Relaxed point defects in Zr6O11 (Pmm2)

Each is one defect in a periodic cell, named by the atoms that it adds and removes. Nearby atoms may have rearranged, and its site needn't be the most stable one. Unless it was free, the lattice is the bulk crystal's, which may come from another functional.

One interstitial Cl atom (ClO88Zr48, charge -1), loosely relaxed in r2SCAN:
137
Lattice="7.174 -7.2078 0 -7.174 -7.2078 0 0 0 -15.6119" pbc="T T T"
Zr 0.043 -14.348 -15.6
Zr -0.004 -10.512 -15.594
Zr -3.63 -7.146 -15.581
O 0.079 -12.407 -14.718
O -3.677 -5.204 -14.706
O -3.702 -9.015 -14.561
O 3.724 -8.757 -14.591
O -0.142 -8.73 -14.566
O -0.297 -5.367 -14.592
O 3.903 -5.356 -14.616
O 0.106 -1.808 -14.575
O -5.395 -7.105 -14.168
O 1.81 -6.995 -14.151
O 1.782 -10.478 -14.141
O 1.79 -3.748 -14.138
O -1.758 -10.628 -13.985
O -1.822 -3.428 -13.995
O 5.837 -7.072 -13.784
O -2.284 -7.073 -13.742
Zr 1.781 -12.376 -13.386
Zr 1.785 -1.976 -13.14
Zr -1.675 -12.41 -13.021
Zr 1.791 -8.712 -13.006
Zr -1.942 -5.194 -13.013
Zr -1.894 -8.86 -12.91
Zr 5.467 -8.856 -12.94
Zr 1.764 -5.377 -12.75
O 0.177 -11.828 -12.162
O -3.788 -4.583 -12.165
O -0.056 -8.811 -12.016
O 3.638 -8.755 -12.04
O -0.141 -5.434 -11.97
O 3.688 -5.435 -11.99
O 0.106 -1.871 -11.854
O -3.716 -9.117 -11.835
Cl -5.356 -6.849 -11.518
Zr 0.221 -7.256 -10.507
Zr 3.382 -7.239 -10.505
Zr 0.108 -3.825 -10.469
Zr 3.418 -3.815 -10.501
Zr -0.072 -10.818 -10.377
Zr -3.506 -3.618 -10.37
Zr -0.258 -0.292 -10.191
Zr -3.331 -7.521 -10.143
O 0.068 -12.772 -9.53
O -3.613 -5.557 -9.515
O 0.002 -8.999 -9.293
O 3.603 -9.004 -9.306
O -0.15 -5.512 -9.287
O 3.733 -5.478 -9.288
O -3.503 -9.298 -9.218
O -0.068 -2.046 -9.246
O 1.801 -10.916 -8.925
O -5.347 -7.439 -8.852
O 1.807 -7.252 -8.911
O 1.775 -3.716 -8.92
O -1.525 -10.928 -8.78
O 5.479 -7.33 -8.771
O -1.991 -3.711 -8.808
O -1.899 -7.347 -8.739
Zr 1.797 -9.116 -7.895
Zr -5.379 -5.557 -7.946
Zr -1.731 -9.18 -7.763
Zr -1.764 -5.49 -7.792
Zr 1.802 -5.491 -7.839
Zr 5.357 -5.492 -7.798
Zr -1.841 -1.952 -7.78
Zr 1.802 -1.949 -7.748
O 0.04 -12.751 -6.841
O -3.622 -5.535 -6.835
O -3.55 -9.086 -6.687
O 0.045 -9.096 -6.716
O 3.554 -9.099 -6.73
O 3.572 -5.451 -6.741
O 0.028 -5.443 -6.741
O -0.025 -1.888 -6.706
O 1.796 -10.91 -6.313
O -5.378 -7.344 -6.268
O 1.797 -7.252 -6.303
O 1.803 -3.643 -6.262
O -1.777 -10.909 -6.23
O 5.353 -7.26 -6.214
O -1.756 -7.241 -6.193
O -1.805 -3.703 -6.242
Zr -3.579 -10.817 -5.185
Zr 0.043 -10.843 -5.236
Zr -3.588 -7.247 -5.242
Zr 0.037 -7.232 -5.202
Zr 3.561 -7.237 -5.21
Zr -3.62 -3.639 -5.242
Zr -0.001 -3.614 -5.197
Zr 0.006 -0.041 -5.247
O -0.038 -12.653 -4.222
O 0.021 -9.062 -4.158
O 3.563 -9.064 -4.17
O -3.547 -5.443 -4.213
O 0.052 -5.423 -4.169
O 3.546 -5.428 -4.172
O -3.551 -9.017 -4.12
O -0.024 -1.813 -4.133
O 1.791 -10.861 -3.696
O -5.378 -7.226 -3.692
O 1.795 -7.234 -3.69
O 1.802 -3.575 -3.668
O -1.811 -10.832 -3.633
O -1.736 -7.221 -3.58
O 5.33 -7.228 -3.601
O -1.771 -3.624 -3.641
Zr 1.793 -9.06 -2.662
Zr 1.799 -5.401 -2.679
Zr -1.758 -12.642 -2.607
Zr -5.375 -9.001 -2.579
Zr -1.806 -9.042 -2.61
Zr -5.379 -5.459 -2.64
Zr -1.828 -5.422 -2.597
Zr -1.773 -1.833 -2.615
O 0.026 -12.657 -1.636
O 0.009 -8.91 -1.565
O 3.578 -8.935 -1.584
O -3.615 -5.406 -1.625
O 0.008 -5.319 -1.584
O 3.589 -5.315 -1.59
O -3.563 -8.963 -1.534
O -0.013 -1.753 -1.546
O 1.781 -10.695 -1.081
O -5.372 -7.209 -1.104
O 1.803 -7.097 -1.143
O 1.796 -3.534 -1.066
O -1.753 -10.743 -1.035
O 5.386 -7.132 -0.951
O -1.822 -3.539 -1.037
O -1.804 -7.106 -0.924
Zr 0.058 -7.039 -0.072
Zr 3.543 -7.044 -0.068
Zr -3.572 -10.789 -0.017
Zr 3.583 -10.537 -0.007
Zr -0.01 -3.589 -0.011

One interstitial Cl atom (ClO88Zr48, charge +1), loosely relaxed in r2SCAN:
137
Lattice="7.174 -7.2078 0 -7.174 -7.2078 0 0 0 -15.6119" pbc="T T T"
O -3.676 -9.287 -14.719
O 3.691 -5.755 -14.653
O -0.111 -5.732 -14.671
O 0.082 -2.079 -14.708
O 0.049 -12.757 -14.594
O -0.187 -9.181 -14.638
O 3.741 -9.172 -14.627
O -3.651 -5.547 -14.599
O 1.778 -7.514 -14.175
O -5.381 -7.411 -14.155
O 1.795 -4.014 -14.191
O -1.839 -11.081 -14.004
O 1.786 -10.934 -14.042
O -1.77 -3.867 -14.007
O -2.147 -7.454 -13.822
O 5.752 -7.457 -13.781
Zr 1.794 -2.14 -13.402
Zr 1.79 -5.823 -13.164
Zr -5.388 -5.56 -13.191
Zr -1.906 -9.314 -13.028
Zr 1.802 -9.232 -12.983
Zr -1.872 -5.653 -12.978
Zr 5.449 -5.653 -12.961
Zr -1.675 -2.114 -13.017
O -3.812 -9.941 -12.163
O 0.035 -5.807 -12.156
O 0.23 -2.761 -12.162
O -0.036 -9.257 -12.099
O 3.628 -9.264 -12.088
O 3.538 -5.774 -12.134
O 0.153 -12.626 -11.902
O -3.748 -5.436 -11.916
Cl -5.395 -7.742 -11.411
Zr 0.05 -10.525 -10.435
Zr 3.538 -10.525 -10.423
Zr 0.025 -6.927 -10.417
Zr 3.545 -6.918 -10.407
Zr -3.32 -10.503 -10.28
Zr -0.275 -3.298 -10.276
Zr -0.321 -13.997 -10.228
Zr -3.272 -6.794 -10.248
O 0.022 -8.783 -9.394
O 3.56 -8.778 -9.391
O -3.497 -8.68 -9.381
O 0.109 -5.131 -9.446
O 3.473 -5.126 -9.433
O -0.113 -1.477 -9.373
O -0.052 -12.314 -9.219
O -3.556 -5.122 -9.227
O 1.785 -3.25 -9.062
O 1.793 -10.597 -8.891
O 1.789 -6.954 -8.907
O -1.693 -6.92 -8.861
O 5.271 -6.917 -8.85
O -1.803 -10.561 -8.825
O -5.407 -6.912 -8.829
O -1.806 -3.36 -8.827
Zr -5.392 -8.719 -7.891
Zr 1.785 -8.748 -7.883
Zr 1.785 -5.07 -7.946
Zr 1.781 -12.36 -7.797
Zr -1.77 -8.746 -7.799
Zr 5.338 -8.749 -7.795
Zr -1.774 -12.335 -7.729
Zr -1.836 -5.136 -7.733
O -3.585 -8.812 -6.816
O 0.014 -8.802 -6.796
O 3.554 -8.809 -6.79
O 0.002 -5.17 -6.836
O 3.566 -5.168 -6.827
O -0.022 -1.609 -6.81
O -0.009 -12.457 -6.691
O -3.602 -5.25 -6.696
O 1.784 -3.401 -6.378
O 1.781 -10.661 -6.259
O -1.775 -10.626 -6.263
O -5.392 -7.066 -6.252
O -1.79 -7.024 -6.275
O 1.786 -7.013 -6.315
O 5.355 -7.031 -6.265
O -1.832 -3.425 -6.263
Zr -3.616 -10.715 -5.28
Zr 0.009 -3.507 -5.281
Zr -0.006 -14.338 -5.22
Zr 0.011 -10.762 -5.182
Zr 3.555 -10.761 -5.184
Zr -3.601 -7.127 -5.225
Zr 0.026 -7.13 -5.25
Zr 3.542 -7.136 -5.241
O -3.563 -8.93 -4.223
O 0.033 -8.928 -4.211
O 3.529 -8.934 -4.207
O 0.004 -5.3 -4.239
O 3.572 -5.302 -4.231
O -0.044 -1.726 -4.215
O -0.031 -12.556 -4.137
O -3.588 -5.347 -4.141
O 1.787 -3.518 -3.761
O -1.788 -10.752 -3.677
O 1.776 -10.804 -3.65
O -5.394 -7.163 -3.685
O -1.766 -7.156 -3.659
O 1.785 -7.137 -3.724
O -1.822 -3.55 -3.676
O 5.331 -7.164 -3.64
Zr -1.801 -12.54 -2.669
Zr 1.778 -8.952 -2.712
Zr -5.39 -8.946 -2.66
Zr -1.813 -5.337 -2.665
Zr 1.785 -5.306 -2.722
Zr 1.779 -12.602 -2.572
Zr 5.394 -8.961 -2.637
Zr -1.826 -8.949 -2.65
O -3.613 -8.987 -1.653
O 0.006 -5.489 -1.654
O -0.057 -12.707 -1.57
O -0.005 -9.151 -1.636
O 3.559 -9.15 -1.634
O -3.56 -5.495 -1.573
O 3.563 -5.521 -1.638
O 0.012 -1.814 -1.642
O 1.771 -7.361 -1.152
O -1.843 -10.92 -1.063
O -5.396 -7.238 -1.087
O -1.773 -3.706 -1.059
O 1.797 -3.722 -1.129
O 1.78 -10.983 -1.004
O 5.362 -7.385 -0.973
O -1.791 -7.349 -0.999
Zr 0.021 -7.481 -0.102
Zr 3.527 -7.483 -0.115
Zr 0.001 -3.944 -0.054
Zr -0.048 -10.976 -0.037
Zr -3.608 -7.389 -0.037
Zr 3.576 -3.965 -0.034
Zr -3.565 -3.763 -0.031
Zr 0.001 -0.183 -0.023

One interstitial Cl atom (ClO88Zr48, charge +3), relaxed in r2SCAN:
137
Lattice="7.174 -7.2078 0 -7.174 -7.2078 0 0 0 -15.6119" pbc="T T T"
Zr -3.488 -7.109 -15.588
Zr 0.071 -3.54 -15.523
O 0.428 -12.372 -14.775
O 4.129 -8.898 -14.722
O -3.36 -5.117 -14.661
O -3.588 -9.014 -14.592
O -0.238 -8.895 -14.581
O 0.1 -1.594 -14.626
O 0.011 -5.482 -14.51
O 3.492 -5.384 -14.521
O 2.01 -10.364 -14.348
O 1.889 -7.356 -14.185
O 5.59 -6.884 -14.136
O -1.805 -10.848 -14.009
O -5.144 -7.026 -14.046
O 1.643 -3.557 -13.892
O -2.043 -7.112 -13.812
O -1.354 -3.457 -13.701
Zr 2.125 -12.201 -13.473
Zr -5.38 -8.865 -13.238
Zr 1.707 -5.555 -13.2
Zr 5.514 -8.73 -13.116
Zr -1.907 -8.958 -13.048
Zr -1.716 -5.286 -12.913
Zr 4.987 -5.29 -12.933
Zr 1.782 -8.957 -12.752
Cl 0.242 -12.783 -11.999
O 3.712 -9.151 -11.997
O -3.631 -5.389 -12.009
O -0.129 -9.058 -11.948
O -3.807 -8.767 -11.885
O 3.231 -4.822 -11.945
O 0.211 -1.44 -11.909
O 0.174 -5.316 -11.784
O 5.155 -7.057 -11.529
Zr 3.372 -10.901 -10.508
Zr 0.181 -7.304 -10.511
Zr 0.057 -10.63 -10.397
Zr 3.436 -7.498 -10.371
Zr -3.368 -7.241 -10.368
Zr -3.459 -10.893 -10.226
Zr 6.906 -7.38 -10.181
Zr -0.358 -3.923 -10.174
O -4.031 -5.52 -9.535
O -0.131 -12.649 -9.366
O 3.618 -5.53 -9.385
O -0.292 -2.052 -9.373
O 3.656 -9.178 -9.305
O -3.617 -9.045 -9.319
O -0.205 -8.934 -9.285
O -0.045 -5.621 -9.162
O 1.753 -3.704 -9.068
O 1.649 -10.826 -8.952
O -5.662 -7.405 -9.034
O -1.854 -10.836 -8.897
O 1.827 -7.282 -8.945
O -1.941 -3.877 -8.862
O 5.345 -7.335 -8.847
O -2.067 -7.189 -8.794
Zr -5.465 -5.51 -7.922
Zr 5.365 -5.471 -7.857
Zr 1.787 -1.916 -7.865
Zr 1.755 -9.082 -7.797
Zr -1.827 -9.03 -7.766
Zr 1.813 -5.481 -7.802
Zr -1.846 -1.972 -7.768
Zr -1.742 -5.533 -7.627
O -0.067 -12.684 -6.789
O 3.525 -9.121 -6.763
O -3.644 -5.481 -6.84
O 3.593 -5.468 -6.77
O 0.004 -1.914 -6.802
O -0.009 -9.056 -6.749
O -3.653 -9.031 -6.75
O 0.042 -5.454 -6.639
O 1.753 -10.907 -6.375
O -5.427 -7.244 -6.391
O -1.822 -10.813 -6.313
O 1.798 -7.256 -6.332
O 5.353 -7.345 -6.317
O -1.795 -3.673 -6.254
O 1.814 -3.67 -6.332
O -1.785 -7.263 -6.212
Zr 3.519 -10.85 -5.258
Zr -0.016 -10.842 -5.27
Zr -3.675 -7.216 -5.273
Zr 7.138 -7.226 -5.28
Zr -3.583 -10.798 -5.206
Zr 3.584 -7.22 -5.236
Zr 0.023 -3.603 -5.198
Zr 0.038 -7.192 -5.147
O -0.014 -12.65 -4.239
O 0.068 -9.051 -4.181
O -3.489 -8.979 -4.17
O 3.545 -9.041 -4.224
O -3.534 -5.447 -4.218
O 3.604 -5.411 -4.181
O 0.012 -1.799 -4.19
O 0.077 -5.369 -4.104
O 1.821 -10.861 -3.793
O -1.761 -10.808 -3.695
O -5.344 -7.221 -3.734
O 1.807 -7.182 -3.713
O 5.371 -7.227 -3.727
O 1.867 -3.553 -3.653
O -1.633 -7.185 -3.59
O -1.751 -3.596 -3.634
Zr 1.846 -9.045 -2.761
Zr -1.731 -12.64 -2.697
Zr -1.741 -9.012 -2.657
Zr -5.296 -5.419 -2.676
Zr -5.293 -8.971 -2.594
Zr -1.687 -5.387 -2.585
Zr 1.858 -5.39 -2.622
Zr -1.655 -1.793 -2.641
O 0.059 -12.62 -1.679
O -3.498 -8.969 -1.551
O 0.081 -8.882 -1.587
O 3.641 -8.943 -1.65
O -3.522 -5.28 -1.607
O 3.68 -5.301 -1.556
O 0.1 -1.717 -1.584
O 0.094 -5.342 -1.507
O 1.81 -10.724 -1.261
O -1.694 -10.731 -1.079
O -5.257 -7.123 -1.082
O 1.915 -7.113 -1.14
O 5.461 -7.141 -1.139
O -1.726 -7.094 -0.965
O -1.671 -3.504 -0.992
O 1.86 -3.532 -0.967
Zr 3.604 -10.593 -0.243
Zr 0.074 -14.196 -0.097
Zr -3.469 -10.78 -0.076
Zr 0.086 -10.594 -0.078
Zr 0.15 -7.197 -0.106
Zr 3.695 -7.161 -0.087

One interstitial Cl atom (ClO88Zr48, atomic moments summing to 0.6 μB), relaxed in r2SCAN:
137
Lattice="7.174 -7.2078 0 -7.174 -7.2078 0 0 0 -15.6119" pbc="T T T"
Zr 0.042 -14.35 -15.599
Zr -0.002 -10.525 -15.599
Zr -3.625 -7.147 -15.579
O 0.076 -12.416 -14.705
O -3.673 -5.212 -14.694
O -3.694 -9.01 -14.555
O 3.697 -8.757 -14.58
O -0.117 -8.731 -14.56
O -0.287 -5.352 -14.592
O 3.898 -5.346 -14.615
O 0.105 -1.805 -14.566
O 1.783 -10.484 -14.135
O -5.393 -7.108 -14.147
O 1.808 -6.977 -14.148
O 1.798 -3.732 -14.115
O -1.741 -10.625 -13.988
O -1.839 -3.424 -13.996
O 5.808 -7.082 -13.782
O -2.246 -7.081 -13.745
Zr 1.782 -12.384 -13.37
Zr 1.796 -8.691 -13.069
Zr 1.789 -1.954 -13.138
Zr -1.677 -12.411 -13.027
Zr -1.934 -5.194 -13.019
Zr -1.854 -8.864 -12.912
Zr 5.434 -8.861 -12.937
Zr 1.768 -5.358 -12.763
O 0.169 -11.86 -12.144
O -3.776 -4.618 -12.148
O 0.013 -8.824 -11.991
O 3.578 -8.781 -12.006
O -0.13 -5.44 -11.971
O 3.683 -5.44 -11.989
O 0.081 -1.862 -11.867
O -3.684 -9.099 -11.85
Cl -5.36 -6.855 -11.493
Zr 0.173 -7.218 -10.474
Zr 3.43 -7.203 -10.473
Zr 0.122 -3.797 -10.477
Zr 3.419 -3.791 -10.504
Zr -0.106 -10.856 -10.358
Zr -3.474 -3.655 -10.351
Zr -3.312 -7.527 -10.152
Zr -0.28 -0.298 -10.195
O 0.015 -12.789 -9.504
O -3.566 -5.574 -9.491
O 3.537 -9.02 -9.36
O 0.066 -9.014 -9.347
O -0.156 -5.483 -9.293
O 3.741 -5.453 -9.297
O -3.508 -9.284 -9.22
O -0.064 -2.034 -9.242
O 1.8 -10.944 -8.945
O 1.806 -7.24 -8.925
O 1.777 -3.705 -8.918
O -1.542 -10.911 -8.783
O -5.347 -7.425 -8.828
O -1.836 -7.353 -8.769
O 5.412 -7.339 -8.797
O -1.984 -3.695 -8.808
Zr 1.796 -9.124 -7.892
Zr -5.379 -5.559 -7.918
Zr -1.748 -9.169 -7.75
Zr -1.771 -5.489 -7.789
Zr 1.798 -5.482 -7.832
Zr 5.362 -5.491 -7.794
Zr -1.828 -1.944 -7.766
Zr 1.799 -1.94 -7.744
O 0.038 -12.744 -6.831
O 3.561 -9.104 -6.751
O -3.621 -5.53 -6.825
O -3.55 -9.086 -6.69
O 0.036 -9.101 -6.737
O 0.03 -5.452 -6.746
O 3.566 -5.458 -6.748
O -0.029 -1.885 -6.706
O 1.795 -10.903 -6.322
O -5.379 -7.343 -6.251
O 1.795 -7.27 -6.314
O 1.799 -3.644 -6.264
O -1.784 -10.913 -6.237
O 5.356 -7.26 -6.227
O -1.762 -7.246 -6.211
O -1.8 -3.707 -6.246
Zr 0.039 -10.846 -5.239
Zr -3.588 -7.247 -5.23
Zr 0.034 -7.232 -5.207
Zr 3.559 -7.236 -5.214
Zr -3.618 -3.641 -5.243
Zr 0 -3.618 -5.189
Zr 3.59 -3.613 -5.181
Zr 0.004 -0.04 -5.233
O -0.04 -12.649 -4.216
O 0.017 -9.061 -4.168
O 3.565 -9.062 -4.179
O -3.546 -5.44 -4.209
O 0.05 -5.427 -4.173
O 3.544 -5.431 -4.177
O -3.557 -9.02 -4.122
O -0.021 -1.815 -4.133
O 1.792 -10.861 -3.704
O -5.377 -7.222 -3.683
O 1.794 -7.236 -3.695
O 1.801 -3.577 -3.667
O -1.812 -10.833 -3.639
O -1.741 -7.222 -3.59
O 5.333 -7.228 -3.609
O -1.772 -3.622 -3.643
Zr 1.792 -9.061 -2.668
Zr 1.798 -5.405 -2.679
Zr -1.757 -12.639 -2.611
Zr -5.374 -8.999 -2.58
Zr -1.804 -9.043 -2.614
Zr -5.379 -5.451 -2.634
Zr -1.83 -5.422 -2.603
Zr -1.776 -1.83 -2.616
O 0.023 -12.662 -1.628
O 0.011 -8.916 -1.567
O 3.574 -8.942 -1.584
O -3.612 -5.403 -1.617
O 0.006 -5.319 -1.585
O 3.59 -5.318 -1.591
O -3.562 -8.969 -1.534
O -0.012 -1.758 -1.544
O 1.779 -10.708 -1.085
O -5.37 -7.212 -1.092
O 1.802 -7.094 -1.14
O 1.796 -3.537 -1.061
O -1.751 -10.748 -1.037
O 5.386 -7.143 -0.954
O -1.822 -3.538 -1.037
O -1.804 -7.111 -0.931
Zr 0.05 -7.028 -0.079
Zr 3.55 -7.035 -0.074
Zr -3.571 -10.778 -0.021
Zr 3.58 -10.551 -0.013
Zr -0.01 -3.576 -0.016

One interstitial Cl atom (ClO88Zr48, charge +2, atomic moments summing to 0.6 μB), loosely relaxed in r2SCAN:
137
Lattice="7.174 -7.2078 0 -7.174 -7.2078 0 0 0 -15.6119" pbc="T T T"
O -3.668 -9.273 -14.712
O 0.074 -2.064 -14.703
O 0.05 -12.753 -14.585
O -0.169 -9.179 -14.618
O 3.731 -9.172 -14.611
O -0.109 -5.72 -14.647
O 3.688 -5.737 -14.634
O -3.652 -5.544 -14.589
O 1.779 -7.494 -14.159
O -5.382 -7.398 -14.155
O 1.794 -3.995 -14.186
O -1.832 -11.067 -14.009
O 1.787 -10.926 -14.022
O -1.776 -3.854 -14.012
O -2.115 -7.439 -13.838
O 5.716 -7.441 -13.805
Zr 1.794 -2.125 -13.398
Zr 1.787 -5.793 -13.159
Zr -5.387 -5.551 -13.188
Zr -1.898 -9.303 -13.037
Zr 1.799 -9.209 -12.984
Zr -1.862 -5.644 -12.988
Zr 5.438 -5.643 -12.974
Zr -1.687 -2.1 -13.028
O -3.794 -9.888 -12.154
O 0.208 -2.7 -12.154
O -0.042 -9.177 -12.062
O 3.63 -9.18 -12.054
O 0.04 -5.735 -12.107
O 3.53 -5.713 -12.094
O 0.133 -12.595 -11.893
O -3.728 -5.398 -11.904
Cl -5.394 -7.702 -11.43
Zr 0.071 -10.537 -10.44
Zr 3.517 -10.534 -10.431
Zr 0.053 -6.964 -10.422
Zr 3.517 -6.957 -10.416
Zr -3.351 -10.538 -10.285
Zr -0.247 -3.33 -10.282
Zr -0.313 -13.999 -10.223
Zr -3.282 -6.795 -10.239
O 0.115 -5.159 -9.457
O 0.001 -8.806 -9.396
O 3.577 -8.8 -9.392
O -3.483 -8.692 -9.411
O 3.464 -5.156 -9.447
O -0.123 -1.487 -9.403
O -0.065 -12.313 -9.228
O -3.541 -5.116 -9.235
O 1.786 -3.263 -9.066
O 1.791 -10.617 -8.908
O 1.787 -6.986 -8.91
O -1.697 -6.929 -8.871
O 5.273 -6.927 -8.862
O -1.837 -10.581 -8.831
O -5.401 -6.918 -8.839
O -1.773 -3.378 -8.834
Zr 1.784 -8.776 -7.86
Zr -5.392 -8.73 -7.878
Zr 1.785 -5.098 -7.933
Zr 1.781 -12.374 -7.78
Zr -1.777 -8.761 -7.806
Zr 5.343 -8.763 -7.802
Zr -1.775 -12.351 -7.723
Zr -1.835 -5.15 -7.725
O -3.589 -8.816 -6.828
O 0.009 -8.813 -6.799
O 3.559 -8.82 -6.794
O 0.007 -5.181 -6.843
O 3.561 -5.18 -6.835
O -0.018 -1.612 -6.823
O -0.004 -12.461 -6.696
O -3.606 -5.252 -6.7
O 1.784 -3.408 -6.384
O 1.782 -10.655 -6.267
O -1.777 -10.637 -6.266
O -5.392 -7.067 -6.26
O -1.791 -7.031 -6.283
O 1.786 -7.029 -6.315
O 5.357 -7.036 -6.274
O -1.829 -3.433 -6.266
Zr -3.617 -10.725 -5.278
Zr 0.01 -3.517 -5.279
Zr -0.007 -14.345 -5.22
Zr 0.01 -10.765 -5.179
Zr 3.557 -10.764 -5.181
Zr -3.601 -7.134 -5.224
Zr 0.022 -7.14 -5.245
Zr 3.546 -7.144 -5.239
O -3.566 -8.939 -4.229
O 0.031 -8.936 -4.207
O 3.533 -8.94 -4.203
O 0 -5.311 -4.24
O 3.574 -5.312 -4.234
O -0.042 -1.734 -4.222
O -0.029 -12.562 -4.141
O -3.588 -5.353 -4.145
O 1.787 -3.528 -3.764
O -1.787 -10.759 -3.679
O 1.778 -10.809 -3.653
O -5.394 -7.168 -3.694
O -1.768 -7.163 -3.664
O 1.784 -7.144 -3.719
O -1.822 -3.556 -3.678
O 5.334 -7.169 -3.649
Zr -1.801 -12.549 -2.669
Zr -5.39 -8.952 -2.666
Zr 1.779 -8.958 -2.705
Zr -1.811 -5.346 -2.666
Zr 1.785 -5.314 -2.719
Zr 1.78 -12.608 -2.578
Zr -1.823 -8.957 -2.65
Zr 5.391 -8.966 -2.639
O -3.612 -8.995 -1.652
O -0.055 -12.708 -1.568
O -0.004 -9.151 -1.625
O 3.561 -9.151 -1.623
O -3.561 -5.498 -1.572
O 0.007 -5.491 -1.644
O 3.562 -5.516 -1.633
O 0.01 -1.815 -1.643
O -1.839 -10.918 -1.063
O 1.774 -7.361 -1.139
O -5.394 -7.242 -1.096
O -1.775 -3.707 -1.06
O 1.794 -3.718 -1.129
O 1.78 -10.984 -1.003
O 5.36 -7.376 -0.982
O -1.789 -7.347 -1.004
Zr 0.019 -7.473 -0.095
Zr 3.534 -7.475 -0.104
Zr 0.001 -3.93 -0.057
Zr -0.046 -10.972 -0.037
Zr -3.609 -7.381 -0.045
Zr 3.574 -3.946 -0.042
Zr -3.565 -3.76 -0.034
Zr 0.003 -0.174 -0.034
